Relaxed structures: P21/c Pd7Se2(100) on P-3m1 La2O2S(0001)

2 cells of Pd7Se2(100) on 7 of La2O2S(0001), with [01-1] along [5-4-10]; the film is strained by −0.3% and −2.1% in the plane and +1.9% along its normal. The learned potential PET-MAD placed the film on the substrate, for up to three pairs of terminations. DFT then relaxed up to 6 Å on each side of the interface, with the rest of the substrate held and the rest of the film rigid, and the same atoms of each slab alone.

The interface (42 La, 42 O, 84 Pd, 21 S and 24 Se atoms), relaxed in r2SCAN+rVV10:
213
Lattice="-2.0212 10.5025 0 -8.0848 -7.0017 0 0 0 50.4" pbc="T T F"
O -8.09 -4.671 7.001
O -6.069 -1.17 7.001
O -2.026 -1.17 7.001
O -8.09 2.33 7.001
O -4.048 2.33 7.001
O -6.069 5.831 7.001
O -2.026 5.831 7.001
La -8.091 -2.337 7.57
La -4.048 -2.337 7.57
La -6.07 1.164 7.57
La -2.027 1.164 7.57
La -8.091 4.665 7.57
La -4.048 4.665 7.57
La -2.027 8.166 7.57
S -6.069 -3.5 9.537
S -8.09 0 9.537
S -4.047 0 9.537
S -0.005 0.001 9.537
S -6.069 3.501 9.537
S -2.026 3.501 9.537
S -4.047 7.002 9.537
La -8.092 -4.671 11.494
La -6.071 -1.17 11.494
La -2.028 -1.17 11.494
La -8.092 2.331 11.494
La -4.049 2.331 11.494
La -6.071 5.832 11.494
La -2.028 5.832 11.494
O -8.085 -2.334 12.126
O -4.042 -2.334 12.126
O -6.064 1.167 12.126
O -2.021 1.167 12.126
O -8.085 4.668 12.126
O -4.042 4.668 12.126
O -2.021 8.169 12.126
O -8.085 -4.668 13.906
O -6.064 -1.167 13.906
O -2.021 -1.167 13.906
O -8.085 2.334 13.906
O -4.042 2.334 13.906
O -6.064 5.835 13.906
O -2.021 5.835 13.906
La -8.085 -2.334 14.541
La -4.042 -2.334 14.541
La -6.064 1.167 14.541
La -2.021 1.167 14.541
La -8.085 4.668 14.541
La -4.042 4.668 14.541
La -2.021 8.169 14.541
S -6.064 -3.501 16.482
S -8.085 0 16.482
S -4.042 0 16.482
S 0 0 16.482
S -6.064 3.501 16.482
S -2.021 3.501 16.482
S -4.042 7.002 16.482
La -8.085 -4.668 18.423
La -6.064 -1.167 18.423
La -2.021 -1.167 18.423
La -8.085 2.334 18.423
La -4.042 2.334 18.423
La -6.064 5.835 18.423
La -2.021 5.835 18.423
O -8.085 -2.334 19.058
O -4.042 -2.334 19.058
O -6.064 1.167 19.058
O -2.021 1.167 19.058
O -8.085 4.668 19.058
O -4.042 4.668 19.058
O -2.021 8.169 19.058
O -8.085 -4.668 20.838
O -6.064 -1.167 20.838
O -2.021 -1.167 20.838
O -8.085 2.334 20.838
O -4.042 2.334 20.838
O -6.064 5.835 20.838
O -2.021 5.835 20.838
La -8.084 -2.332 21.471
La -4.041 -2.329 21.474
La -6.064 1.165 21.476
La -2.019 1.163 21.475
La -8.089 4.665 21.475
La -4.047 4.67 21.469
La -2.021 8.172 21.477
S -6.063 -3.506 23.43
S -8.077 0 23.412
S -4.024 -0.006 23.428
S -10.098 3.503 23.448
S -6.102 3.49 23.41
S -2.01 3.492 23.38
S -4.064 7.04 23.392
La -4.03 2.383 25.318
La -6.054 5.796 25.344
La -2.1 5.834 25.271
La -8.08 -4.629 25.379
La -6.056 -1.178 25.359
La -1.993 -1.123 25.425
La -8.085 2.309 25.413
O -6.062 1.132 25.848
O -4.082 4.671 25.764
O -8.13 -2.309 25.88
O -3.99 -2.347 25.875
O -2.034 1.232 25.891
O -2.028 8.127 25.879
O -8.1 4.644 26.008
Pd -9.303 3.968 27.756
Pd -1.093 4.607 27.825
Pd -5.277 7.624 27.837
Pd -5.398 1.327 27.87
Pd -1.862 1.84 28.006
Pd -2.238 7.709 28.033
Pd -6.239 4.073 28.128
Pd -5.912 -1.695 28.262
Pd -3.71 5.425 28.712
Se -7.982 -0.461 28.829
Se -5.026 -4.219 28.933
Pd -7.42 -4.05 28.941
Se -1.032 -0.578 28.918
Pd -3.471 -0.406 28.898
Pd -7.833 1.94 28.92
Se -3.91 3.005 28.893
Pd -1.907 3.72 30.216
Pd -4.056 7.952 30.223
Pd -5.958 0.23 30.303
Pd -8.127 4.425 30.3
Pd -1.715 6.409 30.488
Pd -4.699 -2.345 30.621
Pd -0.716 1.187 30.581
Pd -5.743 2.904 30.604
Pd -5.568 5.615 30.835
Pd -7.445 -2.08 30.878
Pd -3.401 1.425 30.899
Pd -9.677 2.116 30.905
Se -8.474 -3.935 32.121
Se -4.429 -0.458 32.134
Se -7.649 2.86 32.147
Se -3.571 6.374 32.101
Pd -6.005 -4.195 32.239
Pd -1.97 -0.696 32.228
Pd -7.824 0.389 32.236
Pd -3.728 3.908 32.25
Pd -7.593 -6.357 33.194
Pd -3.551 -2.856 33.194
Pd -5.413 1.643 33.2
Pd -1.371 5.144 33.2
Pd -6.164 -1.55 33.549
Pd -2.122 1.951 33.549
Pd -6.324 4.458 33.54
Pd -2.282 7.959 33.54
Pd -7.699 -3.696 34.538
Pd -3.657 -0.196 34.538
Pd -8.025 2.166 34.535
Pd -3.982 5.667 34.535
Se -5.23 -3.932 34.636
Se -1.188 -0.431 34.636
Se -8.125 -0.332 34.636
Se -4.083 3.169 34.636
Pd -6.094 0.478 35.788
Pd -2.051 3.979 35.788
Pd -8.327 4.668 35.786
Pd -4.285 8.169 35.786
Pd -4.97 -2.07 36.204
Pd -0.927 1.431 36.204
Pd -5.982 3.18 36.2
Pd -1.939 6.681 36.2
Pd -7.68 -1.808 36.615
Pd -3.638 1.693 36.615
Pd -5.869 5.883 36.614
Pd -1.827 9.384 36.614
Se -4.713 -0.208 37.769
Se -7.879 3.196 37.764
Se -0.67 3.293 37.769
Se -3.837 6.696 37.764
Pd -6.288 -3.945 37.862
Pd -2.246 -0.444 37.862
Pd -7.984 0.698 37.867
Pd -3.941 4.199 37.867
Pd -7.836 -6.139 38.816
Pd -3.794 -2.638 38.816
Pd -5.598 1.923 38.811
Pd -1.556 5.424 38.811
Pd -6.441 -1.304 39.175
Pd -2.398 2.197 39.175
Pd -6.542 4.742 39.172
Pd -2.499 8.242 39.172
Pd -7.954 -3.513 40.163
Pd -3.912 -0.012 40.163
Pd -8.181 2.42 40.158
Pd -4.138 5.921 40.158
Se -5.501 -3.582 40.337
Se -1.458 -0.081 40.337
Se -8.464 -0.02 40.33
Se -4.421 3.481 40.33
Pd -6.269 0.677 41.271
Pd -2.226 4.178 41.271
Pd -8.525 4.849 41.278
Pd -4.483 8.35 41.278
Pd -5.177 -1.796 42.016
Pd -1.134 1.705 42.016
Pd -6.231 3.415 42.01
Pd -2.188 6.916 42.01
Pd -7.912 -1.527 42.202
Pd -3.869 1.973 42.202
Pd -6.106 6.163 42.205
Pd -2.063 9.664 42.205
Pd -6.813 -3.837 43.18
Pd -2.771 -0.336 43.18
Pd -8.018 1.243 43.179
Pd -3.975 4.744 43.179
Se -5.14 0.247 43.423
Se -8.252 3.666 43.426
Se -1.098 3.748 43.423
Se -4.21 7.167 43.426

The strained slab of P21/c Pd7Se2(100) alone (84 Pd and 24 Se atoms), relaxed in r2SCAN+rVV10:
108
Lattice="-2.0212 10.5025 0 -8.0848 -7.0017 0 0 0 28.8" pbc="T T F"
Pd -5.311 1.244 6.665
Pd -9.227 3.998 6.662
Pd -1.269 4.744 6.667
Pd -5.182 7.495 6.659
Pd -5.997 -1.623 6.902
Pd -1.953 1.872 6.908
Pd -6.289 4.246 6.912
Pd -2.248 7.744 6.908
Se -5.18 -4.064 7.366
Se -1.135 -0.567 7.376
Se -8.034 -0.401 7.377
Se -3.989 3.094 7.388
Pd -7.764 1.956 7.645
Pd -3.722 5.453 7.65
Pd -7.55 -3.994 7.663
Pd -3.508 -0.497 7.659
Pd -6.013 0.177 9.046
Pd -1.966 3.679 9.049
Pd -8.078 4.516 9.05
Pd -4.037 8.014 9.051
Pd -4.757 -2.4 9.25
Pd -0.712 1.103 9.257
Pd -5.705 2.904 9.261
Pd -1.657 6.405 9.257
Pd -7.468 -2.107 9.646
Pd -3.427 1.394 9.638
Pd -9.64 2.136 9.629
Pd -5.596 5.636 9.635
Se -8.475 -4.018 10.816
Se -4.434 -0.518 10.811
Se -7.611 2.859 10.822
Se -3.562 6.358 10.822
Pd -6.004 -4.163 10.984
Pd -1.964 -0.663 10.984
Pd -7.822 0.389 10.991
Pd -3.779 3.888 10.99
Pd -7.599 -6.364 11.911
Pd -3.557 -2.863 11.911
Pd -5.42 1.637 11.917
Pd -1.377 5.138 11.917
Pd -6.17 -1.556 12.267
Pd -2.128 1.944 12.267
Pd -6.33 4.452 12.257
Pd -2.288 7.953 12.257
Pd -7.705 -3.703 13.256
Pd -3.663 -0.202 13.256
Pd -8.031 2.16 13.252
Pd -3.989 5.66 13.252
Se -5.236 -3.939 13.353
Se -1.194 -0.438 13.353
Se -8.132 -0.338 13.354
Se -4.089 3.163 13.354
Pd -6.1 0.471 14.505
Pd -2.058 3.972 14.505
Pd -8.334 4.662 14.503
Pd -4.291 8.163 14.503
Pd -4.976 -2.077 14.921
Pd -0.934 1.424 14.921
Pd -5.988 3.173 14.917
Pd -1.945 6.674 14.917
Pd -7.686 -1.814 15.332
Pd -3.644 1.687 15.332
Pd -5.875 5.876 15.331
Pd -1.833 9.377 15.331
Se -4.719 -0.215 16.486
Se -7.886 3.189 16.481
Se -0.676 3.286 16.486
Se -3.843 6.69 16.481
Pd -6.294 -3.951 16.579
Pd -2.252 -0.451 16.579
Pd -7.99 0.691 16.584
Pd -3.948 4.192 16.584
Pd -7.842 -6.145 17.533
Pd -3.8 -2.644 17.533
Pd -5.604 1.916 17.528
Pd -1.562 5.417 17.528
Pd -6.447 -1.31 17.892
Pd -2.405 2.19 17.892
Pd -6.548 4.735 17.89
Pd -2.506 8.236 17.89
Pd -7.96 -3.52 18.881
Pd -3.918 -0.019 18.881
Pd -8.187 2.414 18.875
Pd -4.144 5.915 18.875
Se -8.47 -0.027 19.047
Se -4.427 3.474 19.047
Se -5.507 -3.588 19.054
Se -1.464 -0.087 19.054
Pd -6.275 0.67 19.988
Pd -2.232 4.171 19.988
Pd -8.531 4.842 19.995
Pd -4.489 8.343 19.995
Pd -5.183 -1.803 20.733
Pd -1.141 1.698 20.733
Pd -6.237 3.408 20.728
Pd -2.194 6.909 20.728
Pd -7.918 -1.534 20.919
Pd -3.875 1.967 20.919
Pd -6.112 6.156 20.922
Pd -2.07 9.657 20.922
Pd -6.82 -3.844 21.897
Pd -2.777 -0.343 21.897
Pd -8.024 1.237 21.896
Pd -3.981 4.738 21.896
Se -5.146 0.24 22.14
Se -8.258 3.659 22.143
Se -1.104 3.741 22.14
Se -4.216 7.16 22.143

The interface (42 La, 42 O, 84 Pd, 21 S and 24 Se atoms), relaxed in r2SCAN+rVV10:
213
Lattice="-2.0212 10.5025 0 -8.0848 -7.0017 0 0 0 50.4" pbc="T T F"
O -8.09 -4.671 6.879
O -6.069 -1.17 6.879
O -2.026 -1.17 6.879
O -8.09 2.33 6.879
O -4.048 2.33 6.879
O -6.069 5.831 6.879
O -2.026 5.831 6.879
La -8.091 -2.337 7.447
La -4.048 -2.337 7.447
La -6.07 1.164 7.447
La -2.027 1.164 7.447
La -8.091 4.665 7.447
La -4.048 4.665 7.447
La -2.027 8.166 7.447
S -6.069 -3.5 9.415
S -8.09 0 9.415
S -4.047 0 9.415
S -0.005 0.001 9.415
S -6.069 3.501 9.415
S -2.026 3.501 9.415
S -4.047 7.002 9.415
La -8.092 -4.671 11.372
La -6.071 -1.17 11.372
La -2.028 -1.17 11.372
La -8.092 2.331 11.372
La -4.049 2.331 11.372
La -6.071 5.832 11.372
La -2.028 5.832 11.372
O -8.085 -2.334 12.004
O -4.042 -2.334 12.004
O -6.064 1.167 12.004
O -2.021 1.167 12.004
O -8.085 4.668 12.004
O -4.042 4.668 12.004
O -2.021 8.169 12.004
O -8.085 -4.668 13.784
O -6.064 -1.167 13.784
O -2.021 -1.167 13.784
O -8.085 2.334 13.784
O -4.042 2.334 13.784
O -6.064 5.835 13.784
O -2.021 5.835 13.784
La -8.085 -2.334 14.419
La -4.042 -2.334 14.419
La -6.064 1.167 14.419
La -2.021 1.167 14.419
La -8.085 4.668 14.419
La -4.042 4.668 14.419
La -2.021 8.169 14.419
S -6.064 -3.501 16.36
S -8.085 0 16.36
S -4.042 0 16.36
S 0 0 16.36
S -6.064 3.501 16.36
S -2.021 3.501 16.36
S -4.042 7.002 16.36
La -8.085 -4.668 18.301
La -6.064 -1.167 18.301
La -2.021 -1.167 18.301
La -8.085 2.334 18.301
La -4.042 2.334 18.301
La -6.064 5.835 18.301
La -2.021 5.835 18.301
O -8.085 -2.334 18.936
O -4.042 -2.334 18.936
O -6.064 1.167 18.936
O -2.021 1.167 18.936
O -8.085 4.668 18.936
O -4.042 4.668 18.936
O -2.021 8.169 18.936
O -8.085 -4.668 20.716
O -6.064 -1.167 20.716
O -2.021 -1.167 20.716
O -8.085 2.334 20.716
O -4.042 2.334 20.716
O -6.064 5.835 20.716
O -2.021 5.835 20.716
La -8.089 4.668 21.35
La -4.036 4.666 21.347
La -8.085 -2.336 21.359
La -4.046 -2.333 21.351
La -6.066 1.16 21.351
La -2.018 1.166 21.354
La -2.018 8.172 21.354
S -8.08 -6.994 23.314
S -6.087 -3.506 23.309
S -8.089 -0.004 23.315
S -4.053 -0.008 23.306
S -6.073 3.47 23.256
S -1.982 3.478 23.286
S -4.041 7.037 23.265
La -6.032 5.772 25.146
La -2.074 -1.153 25.226
La -8.062 2.359 25.246
La -3.974 2.388 25.186
La -2.076 5.837 25.237
La -8.025 -4.708 25.323
La -6.113 -1.191 25.304
O -4.053 4.666 25.613
O -6.028 1.168 25.715
O -8.205 -2.372 25.801
O -4.12 -2.36 25.76
O -1.968 1.116 25.837
O -8.002 4.628 25.847
O -2.042 8.232 25.769
Pd -4.587 -3.282 27.72
Pd -5.611 1.668 27.742
Pd -1.316 4.027 27.681
Pd -2.166 9.115 27.728
Pd -1.491 1.133 28.049
Pd -6.848 4.359 28.071
Se -3.393 2.689 28.407
Pd -2.429 6.462 28.434
Se -4.338 7.939 28.428
Se -6.998 -3.131 28.47
Pd -5.81 -0.976 28.479
Se -7.933 2.214 28.569
Pd -9.256 3.956 29.625
Pd -4.921 5.852 29.59
Pd -8.223 -1.327 29.733
Pd -3.858 0.622 29.698
Pd -1.637 -0.886 30.048
Pd -5.683 -4.365 30.083
Pd -5.229 3.154 30.147
Pd -2.689 4.336 30.087
Pd -6.712 0.902 30.24
Pd -8.508 -4.157 30.263
Pd -4.108 -2.151 30.373
Pd -9.476 1.16 30.419
Se -5.195 -0.365 31.62
Se -0.757 0.794 31.555
Se -6.208 4.899 31.557
Se -1.751 6.027 31.587
Pd -6.689 -2.355 31.722
Pd -2.859 2.12 31.717
Pd -7.746 2.988 31.738
Pd -3.847 7.325 31.689
Pd -6.84 -5.146 32.658
Pd -2.933 -0.558 32.669
Pd -7.82 0.056 32.719
Pd -3.983 4.683 32.67
Pd -4.307 -3.533 33.008
Pd -5.317 1.719 33.008
Pd -1.075 4.098 33.018
Pd -2.085 9.35 33.018
Pd -5.399 -1.134 34.004
Pd -1.197 1.462 34.007
Pd -6.409 4.117 34.004
Pd -2.207 6.713 34.007
Se -6.865 -3.159 34.105
Se -7.876 2.092 34.105
Se -3.282 2.804 34.105
Se -4.293 8.056 34.105
Pd -7.96 -1.267 35.256
Pd -3.613 0.644 35.254
Pd -8.971 3.985 35.256
Pd -4.624 5.895 35.254
Pd -5.367 -4.325 35.669
Pd -1.324 -0.823 35.673
Pd -6.377 0.926 35.669
Pd -2.335 4.428 35.673
Pd -8.128 -4.044 36.084
Pd -3.783 -2.132 36.083
Pd -9.139 1.208 36.084
Pd -4.794 3.119 36.083
Se -4.877 -0.236 37.233
Se -0.375 0.799 37.237
Se -5.887 5.015 37.233
Se -1.385 6.05 37.237
Pd -6.339 -2.263 37.336
Pd -2.459 2.14 37.33
Pd -7.35 2.989 37.336
Pd -3.47 7.391 37.33
Pd -6.42 -5.115 38.33
Pd -2.582 -0.497 38.324
Pd -7.43 0.136 38.33
Pd -3.592 4.754 38.324
Pd -8.792 -2.866 38.633
Pd -4.968 1.788 38.629
Pd -9.803 2.386 38.633
Pd -5.978 7.039 38.629
Pd -5.068 -1.068 39.602
Pd -0.852 1.497 39.611
Pd -6.079 4.183 39.602
Pd -1.862 6.749 39.611
Se -6.545 -3.065 39.773
Se -7.555 2.186 39.773
Se -2.957 2.808 39.777
Se -3.967 8.059 39.777
Pd -7.645 -1.231 40.956
Pd -3.301 0.693 40.959
Pd -8.655 4.02 40.956
Pd -4.311 5.944 40.959
Pd -5.007 -4.285 41.204
Pd -0.972 -0.74 41.213
Pd -6.018 0.966 41.204
Pd -1.982 4.511 41.213
Pd -7.851 -4.022 41.647
Pd -3.515 -2.042 41.646
Pd -8.862 1.23 41.647
Pd -4.526 3.209 41.646
Pd -5.986 -2.357 42.858
Pd -2.178 2.353 42.861
Pd -6.996 2.894 42.858
Pd -3.189 7.604 42.861
Se -4.733 -0.275 43.025
Se -0.243 0.885 43.029
Se -5.743 4.977 43.025
Se -1.254 6.137 43.029
Pd -6.135 -5.162 43.536
Pd -2.347 -0.35 43.545
Pd -7.145 0.089 43.536
Pd -3.358 4.901 43.545

The strained slab of P21/c Pd7Se2(100) alone (84 Pd and 24 Se atoms), relaxed in r2SCAN+rVV10:
108
Lattice="-2.0212 10.5025 0 -8.0848 -7.0017 0 0 0 28.8" pbc="T T F"
Pd -4.62 -3.542 6.52
Pd -5.635 1.706 6.522
Pd -1.346 3.957 6.52
Pd -2.356 9.211 6.515
Se -7.058 -3.12 7.035
Se -8.07 2.13 7.04
Se -3.461 2.664 7.036
Se -4.467 7.915 7.032
Pd -5.787 -1.067 7.183
Pd -1.512 1.234 7.191
Pd -6.798 4.184 7.183
Pd -2.519 6.485 7.19
Pd -8.263 -1.366 8.42
Pd -3.927 0.592 8.428
Pd -9.276 3.887 8.42
Pd -4.937 5.845 8.426
Pd -5.78 -4.383 8.825
Pd -1.727 -0.937 8.818
Pd -6.788 0.865 8.832
Pd -2.737 4.318 8.822
Pd -8.505 -4.12 9.11
Pd -4.165 -2.184 9.101
Pd -9.513 1.132 9.106
Pd -5.175 3.069 9.1
Se -5.285 -0.349 10.301
Se -0.779 0.75 10.293
Se -6.298 4.905 10.298
Se -1.787 6.003 10.293
Pd -2.851 2.087 10.448
Pd -3.86 7.338 10.448
Pd -6.721 -2.351 10.456
Pd -7.732 2.902 10.456
Pd -6.85 -5.195 11.418
Pd -3.014 -0.572 11.41
Pd -7.859 0.055 11.42
Pd -4.028 4.679 11.41
Pd -4.341 -3.551 11.738
Pd -5.351 1.7 11.738
Pd -1.109 4.08 11.748
Pd -2.119 9.331 11.748
Pd -5.433 -1.153 12.734
Pd -1.231 1.444 12.737
Pd -6.444 4.098 12.734
Pd -2.242 6.695 12.737
Se -6.899 -3.178 12.835
Se -7.91 2.074 12.835
Se -3.317 2.786 12.835
Se -4.327 8.037 12.835
Pd -7.995 -1.285 13.986
Pd -3.647 0.626 13.984
Pd -9.005 3.966 13.986
Pd -4.658 5.877 13.984
Pd -5.401 -4.344 14.399
Pd -1.359 -0.841 14.403
Pd -6.412 0.908 14.399
Pd -2.369 4.41 14.403
Pd -8.162 -4.062 14.814
Pd -3.817 -2.151 14.813
Pd -9.173 1.189 14.814
Pd -4.828 3.101 14.813
Se -4.911 -0.254 15.963
Se -0.409 0.781 15.967
Se -5.921 4.997 15.963
Se -1.419 6.032 15.967
Pd -6.373 -2.281 16.066
Pd -2.493 2.122 16.06
Pd -7.384 2.97 16.066
Pd -3.504 7.373 16.06
Pd -6.454 -5.133 17.06
Pd -2.616 -0.515 17.054
Pd -7.464 0.118 17.06
Pd -3.627 4.736 17.054
Pd -8.826 -2.884 17.363
Pd -5.002 1.769 17.359
Pd -9.837 2.367 17.363
Pd -6.012 7.021 17.359
Pd -5.102 -1.086 18.332
Pd -0.886 1.479 18.341
Pd -6.113 4.165 18.332
Pd -1.897 6.731 18.341
Se -6.579 -3.083 18.503
Se -7.589 2.168 18.503
Se -2.991 2.79 18.507
Se -4.002 8.041 18.507
Pd -7.679 -1.249 19.686
Pd -3.335 0.675 19.689
Pd -8.69 4.002 19.686
Pd -4.346 5.926 19.689
Pd -5.041 -4.303 19.934
Pd -1.006 -0.758 19.943
Pd -6.052 0.948 19.934
Pd -2.017 4.493 19.943
Pd -7.885 -4.04 20.377
Pd -3.55 -2.06 20.376
Pd -8.896 1.212 20.377
Pd -4.56 3.191 20.376
Pd -6.02 -2.375 21.588
Pd -2.212 2.334 21.591
Pd -7.031 2.876 21.588
Pd -3.223 7.586 21.591
Se -4.767 -0.293 21.755
Se -0.277 0.867 21.76
Se -5.778 4.958 21.755
Se -1.288 6.118 21.76
Pd -6.169 -5.18 22.266
Pd -2.382 -0.368 22.276
Pd -7.179 0.071 22.266
Pd -3.392 4.883 22.276

The interface (42 La, 42 O, 84 Pd, 21 S and 24 Se atoms), relaxed in r2SCAN+rVV10:
213
Lattice="-2.0212 10.5025 0 -8.0848 -7.0017 0 0 0 50.4" pbc="T T F"
O -8.09 -4.671 6.949
O -6.069 -1.17 6.949
O -2.026 -1.17 6.949
O -8.09 2.33 6.949
O -4.048 2.33 6.949
O -6.069 5.831 6.949
O -2.026 5.831 6.949
La -8.091 -2.337 7.517
La -4.048 -2.337 7.517
La -6.07 1.164 7.517
La -2.027 1.164 7.517
La -8.091 4.665 7.517
La -4.048 4.665 7.517
La -2.027 8.166 7.517
S -6.069 -3.5 9.485
S -8.09 0 9.485
S -4.047 0 9.485
S -0.005 0.001 9.485
S -6.069 3.501 9.485
S -2.026 3.501 9.485
S -4.047 7.002 9.485
La -8.092 -4.671 11.442
La -6.071 -1.17 11.442
La -2.028 -1.17 11.442
La -8.092 2.331 11.442
La -4.049 2.331 11.442
La -6.071 5.832 11.442
La -2.028 5.832 11.442
O -8.085 -2.334 12.074
O -4.042 -2.334 12.074
O -6.064 1.167 12.074
O -2.021 1.167 12.074
O -8.085 4.668 12.074
O -4.042 4.668 12.074
O -2.021 8.169 12.074
O -8.085 -4.668 13.854
O -6.064 -1.167 13.854
O -2.021 -1.167 13.854
O -8.085 2.334 13.854
O -4.042 2.334 13.854
O -6.064 5.835 13.854
O -2.021 5.835 13.854
La -8.085 -2.334 14.489
La -4.042 -2.334 14.489
La -6.064 1.167 14.489
La -2.021 1.167 14.489
La -8.085 4.668 14.489
La -4.042 4.668 14.489
La -2.021 8.169 14.489
S -6.064 -3.501 16.43
S -8.085 0 16.43
S -4.042 0 16.43
S 0 0 16.43
S -6.064 3.501 16.43
S -2.021 3.501 16.43
S -4.042 7.002 16.43
La -8.085 -4.668 18.371
La -6.064 -1.167 18.371
La -2.021 -1.167 18.371
La -8.085 2.334 18.371
La -4.042 2.334 18.371
La -6.064 5.835 18.371
La -2.021 5.835 18.371
O -8.085 -2.334 19.006
O -4.042 -2.334 19.006
O -6.064 1.167 19.006
O -2.021 1.167 19.006
O -8.085 4.668 19.006
O -4.042 4.668 19.006
O -2.021 8.169 19.006
O -8.085 -4.668 20.786
O -6.064 -1.167 20.786
O -2.021 -1.167 20.786
O -8.085 2.334 20.786
O -4.042 2.334 20.786
O -6.064 5.835 20.786
O -2.021 5.835 20.786
La -8.09 -2.335 21.422
La -4.042 -2.33 21.425
La -6.058 1.166 21.424
La -2.025 1.165 21.422
La -8.086 4.672 21.417
La -4.036 4.666 21.422
La -2.023 8.161 21.418
S -6.122 -3.478 23.309
S -4.003 0.028 23.342
S -6.024 3.525 23.304
S -8.14 -0.038 23.377
S -0.057 -0.034 23.374
S -2.014 3.493 23.449
S -3.974 6.968 23.389
La -8.042 2.362 25.194
La -6.118 5.886 25.203
La -8.075 -4.752 25.325
La -2.05 -1.244 25.342
La -6.042 -1.133 25.264
La -4.065 2.325 25.359
La -2.001 5.788 25.451
O -4.111 -2.286 25.617
O -6.092 1.26 25.618
O -8.05 4.714 25.59
O -4.113 4.676 25.923
O -7.933 -2.416 25.964
O -2.11 1.039 26.027
O -1.962 8.071 25.985
Pd -3.152 0.305 27.855
Pd -7.445 -3.289 27.983
Pd -9.158 1.259 27.978
Se -9.112 3.737 28.05
Pd -4.907 4.829 27.966
Se -4.87 7.269 28.082
Se -5.557 0.327 28.213
Se -1.794 3.906 28.164
Pd -4.905 -3.977 29.154
Pd -8.793 -1.199 29.271
Pd -0.891 -0.529 29.334
Pd -4.705 2.334 29.269
Pd -7.109 3.827 29.433
Pd -6.101 -1.48 29.664
Pd -2.034 2.053 29.68
Pd -3.066 7.298 29.661
Pd -7.429 -5.167 29.926
Pd -3.431 -1.611 29.866
Pd -7.261 1.146 29.88
Pd -3.173 4.634 30.101
Se -9.231 0.407 31.149
Se -5.307 3.935 31.071
Se -6.384 -3.361 31.161
Se -2.398 0.208 31.187
Pd -8.832 -3.065 31.316
Pd -4.862 0.441 31.291
Pd -9.071 2.866 31.282
Pd -5.133 6.4 31.286
Pd -7.335 -0.838 32.249
Pd -3.324 2.655 32.27
Pd -7.441 5.101 32.257
Pd -3.435 8.643 32.255
Pd -4.701 -2.209 32.608
Pd -0.634 1.265 32.583
Pd -6.465 2.34 32.585
Pd -2.453 5.838 32.616
Pd -7.171 -3.56 33.587
Pd -3.128 -0.059 33.587
Pd -8.884 1.101 33.59
Pd -4.842 4.602 33.59
Se -5.615 0.198 33.688
Se -8.765 3.578 33.687
Se -1.573 3.699 33.688
Se -4.722 7.079 33.687
Pd -8.566 -1.407 34.839
Pd -4.523 2.093 34.839
Pd -6.759 6.286 34.837
Pd -2.716 9.786 34.837
Pd -5.875 -1.682 35.251
Pd -1.833 1.819 35.251
Pd -6.885 3.57 35.255
Pd -2.842 7.071 35.255
Pd -7.227 -5.458 35.665
Pd -3.184 -1.957 35.665
Pd -7.012 0.85 35.666
Pd -2.97 4.351 35.666
Se -6.131 -3.563 36.815
Se -2.089 -0.062 36.815
Se -9.047 0.058 36.82
Se -5.005 3.558 36.82
Pd -8.618 -3.309 36.919
Pd -4.575 0.191 36.919
Pd -8.928 2.533 36.913
Pd -4.886 6.034 36.913
Pd -7.086 -1.165 37.912
Pd -3.043 2.336 37.912
Pd -7.231 4.822 37.907
Pd -3.189 8.323 37.907
Pd -4.43 -2.469 38.253
Pd -0.387 1.032 38.253
Pd -6.311 2.049 38.262
Pd -2.269 5.549 38.262
Pd -6.908 -3.759 39.182
Pd -2.866 -0.259 39.182
Pd -8.728 0.8 39.19
Pd -4.686 4.301 39.19
Se -5.343 -0.09 39.349
Se -1.301 3.411 39.349
Se -8.539 3.266 39.357
Se -4.496 6.767 39.357
Pd -8.373 -1.694 40.536
Pd -4.33 1.807 40.536
Pd -6.524 6.039 40.539
Pd -2.482 9.539 40.539
Pd -5.644 -1.98 40.887
Pd -1.601 1.521 40.887
Pd -6.622 3.295 40.898
Pd -2.58 6.796 40.898
Pd -6.955 -5.61 41.132
Pd -2.912 -2.109 41.132
Pd -6.889 0.572 41.131
Pd -2.847 4.073 41.131
Pd -8.417 -3.575 42.538
Pd -4.374 -0.074 42.538
Pd -8.694 2.314 42.539
Pd -4.652 5.814 42.539
Se -6.021 -3.734 42.724
Se -1.978 -0.233 42.724
Se -8.879 -0.079 42.734
Se -4.836 3.422 42.734
Pd -6.824 -1.268 43.275
Pd -2.781 2.233 43.275
Pd -7.161 4.566 43.28
Pd -3.119 8.066 43.28
Pd -8.108 -6.1 43.508
Pd -4.066 -2.6 43.508
Pd -6.239 1.639 43.508
Pd -2.197 5.14 43.508
